Relaxed surfaces of Ca3Ni4As4 (Immm)

Miller indices refer to the conventional cell with roughly a = 4.1 Å, b = 4.1 Å, c = 23.9 Å. A slab's termination, or an adsorbate's site, needn't be the most stable one. Unless it was free, the lattice is the bulk crystal's, which may come from another functional.

A (001) slab (8 As, 6 Ca and 8 Ni atoms), relaxed in RPBE:
22
Lattice="4.1146 0 0 0 8.302 0 0 0 27.0839" pbc="T T F"
Ca 0 0.008 7.914
As 2.057 1.992 8.83
As 2.057 6.315 8.834
Ni 0 2.113 9.905
Ni 0 6.194 9.898
Ca 2.057 4.153 10.99
Ca 2.057 0.001 11.155
As 0 2.079 12.258
As 0 6.227 12.256
Ni 0 0.02 13.525
Ni 0 4.138 13.51
Ni 2.057 2.088 13.574
Ni 2.057 6.207 13.559
As 2.057 0 14.828
As 2.057 4.148 14.826
Ca 0 6.226 15.929
Ca 0 2.073 16.094
Ni 2.057 0.032 17.186
Ni 2.057 4.114 17.179
As 0 8.214 18.25
As 0 4.234 18.254
Ca 2.057 6.218 19.17

A (001) slab with C added as an adsorbate (16 As, 1 C, 12 Ca and 16 Ni atoms), relaxed in RPBE with the first 26 atoms held:
45
Lattice="8.2292 0 0 0 8.302 0 0 0 27.0839" pbc="T T F"
Ca 0 0.008 6.664
Ca 4.115 0.008 6.664
As 2.057 1.992 7.58
As 6.172 1.992 7.58
As 2.057 6.315 7.584
As 6.172 6.315 7.584
Ni 0 6.194 8.648
Ni 4.115 6.194 8.648
Ni 0 2.113 8.655
Ni 4.115 2.113 8.655
Ca 2.057 4.153 9.74
Ca 6.172 4.153 9.74
Ca 2.057 0.001 9.905
Ca 6.172 0.001 9.905
As 0 2.079 11.008
As 4.115 2.079 11.008
As 0 6.227 11.006
As 4.115 6.227 11.006
Ni 0 0.02 12.275
Ni 4.115 0.02 12.275
Ni 2.057 2.088 12.324
Ni 6.172 2.088 12.324
Ni 0 4.138 12.26
Ni 4.115 4.138 12.26
Ni 2.057 6.207 12.309
Ni 6.172 6.207 12.309
As 2.057 0.027 13.578
As 2.057 4.126 13.576
As 6.172 4.157 13.577
As 6.172 8.295 13.575
Ca 0.012 6.227 14.669
Ca 4.102 6.227 14.669
Ca 4.199 2.079 14.793
Ca 8.145 2.079 14.793
Ni 6.172 4.17 15.946
Ni 6.172 8.301 15.954
Ni 2.057 0.358 16.111
Ni 2.057 3.798 16.111
C 2.057 2.079 16.189
As 4.145 4.37 17.059
As 8.199 4.37 17.059
As 4.146 8.095 17.05
As 8.198 8.095 17.05
Ca 2.057 6.229 18.01
Ca 6.172 6.224 18.072

A (001) slab with C added as an adsorbate (16 As, 1 C, 12 Ca and 16 Ni atoms), relaxed in RPBE with the first 26 atoms held:
45
Lattice="8.2292 0 0 0 8.302 0 0 0 27.0839" pbc="T T F"
Ca 0 0.008 6.664
Ca 4.115 0.008 6.664
As 2.057 1.992 7.58
As 6.172 1.992 7.58
As 2.057 6.315 7.584
As 6.172 6.315 7.584
Ni 0 6.194 8.648
Ni 4.115 6.194 8.648
Ni 0 2.113 8.655
Ni 4.115 2.113 8.655
Ca 2.057 4.153 9.74
Ca 6.172 4.153 9.74
Ca 2.057 0.001 9.905
Ca 6.172 0.001 9.905
As 0 2.079 11.008
As 4.115 2.079 11.008
As 0 6.227 11.006
As 4.115 6.227 11.006
Ni 0 0.02 12.275
Ni 4.115 0.02 12.275
Ni 2.057 2.088 12.324
Ni 6.172 2.088 12.324
Ni 0 4.138 12.26
Ni 4.115 4.138 12.26
Ni 2.057 6.207 12.309
Ni 6.172 6.207 12.309
As 6.178 4.144 13.499
As 6.161 0.006 13.587
As 2.063 4.154 13.588
As 2.053 8.296 13.579
Ca 4.118 6.158 14.689
Ca 8.227 6.257 14.714
Ca 0.038 2.126 14.752
Ca 4.112 2.087 14.837
Ni 2.057 8.296 15.929
Ni 6.076 0.223 16.011
Ni 2.134 4.075 15.968
C 7.052 1.435 16.945
Ni 6.329 3.061 16.876
As 4.055 8.039 17.043
As 4.19 4.117 17.148
As 0.082 4.314 17.076
As 0.097 0.026 17.219
Ca 6.193 6.153 17.895
Ca 2.167 6.076 18.041

A (001) slab (16 As, 12 Ca and 16 Ni atoms), relaxed in RPBE with the first 26 atoms held:
44
Lattice="8.2292 0 0 0 8.302 0 0 0 27.0839" pbc="T T F"
Ca 0 0.008 6.664
Ca 4.115 0.008 6.664
As 2.057 1.992 7.58
As 6.172 1.992 7.58
As 2.057 6.315 7.584
As 6.172 6.315 7.584
Ni 0 6.194 8.648
Ni 4.115 6.194 8.648
Ni 0 2.113 8.655
Ni 4.115 2.113 8.655
Ca 2.057 4.153 9.74
Ca 6.172 4.153 9.74
Ca 2.057 0.001 9.905
Ca 6.172 0.001 9.905
As 0 2.079 11.008
As 4.115 2.079 11.008
As 0 6.227 11.006
As 4.115 6.227 11.006
Ni 0 0.02 12.275
Ni 4.115 0.02 12.275
Ni 2.057 2.088 12.324
Ni 6.172 2.088 12.324
Ni 0 4.138 12.26
Ni 4.115 4.138 12.26
Ni 2.057 6.207 12.309
Ni 6.172 6.207 12.309
As 2.057 -0.001 13.579
As 2.057 4.148 13.577
As 6.172 4.148 13.578
As 6.172 8.301 13.58
Ca 0 6.226 14.681
Ca 4.114 6.226 14.681
Ca 0 2.073 14.846
Ca 4.115 2.073 14.846
Ni 2.057 0.032 15.939
Ni 6.172 0.032 15.94
Ni 2.057 4.113 15.93
Ni 6.172 4.111 15.932
As 0.001 4.236 17.006
As 4.114 4.236 17.006
As 0 8.214 17.001
As 4.114 8.214 17.001
Ca 2.057 6.218 17.926
Ca 6.172 6.218 17.922
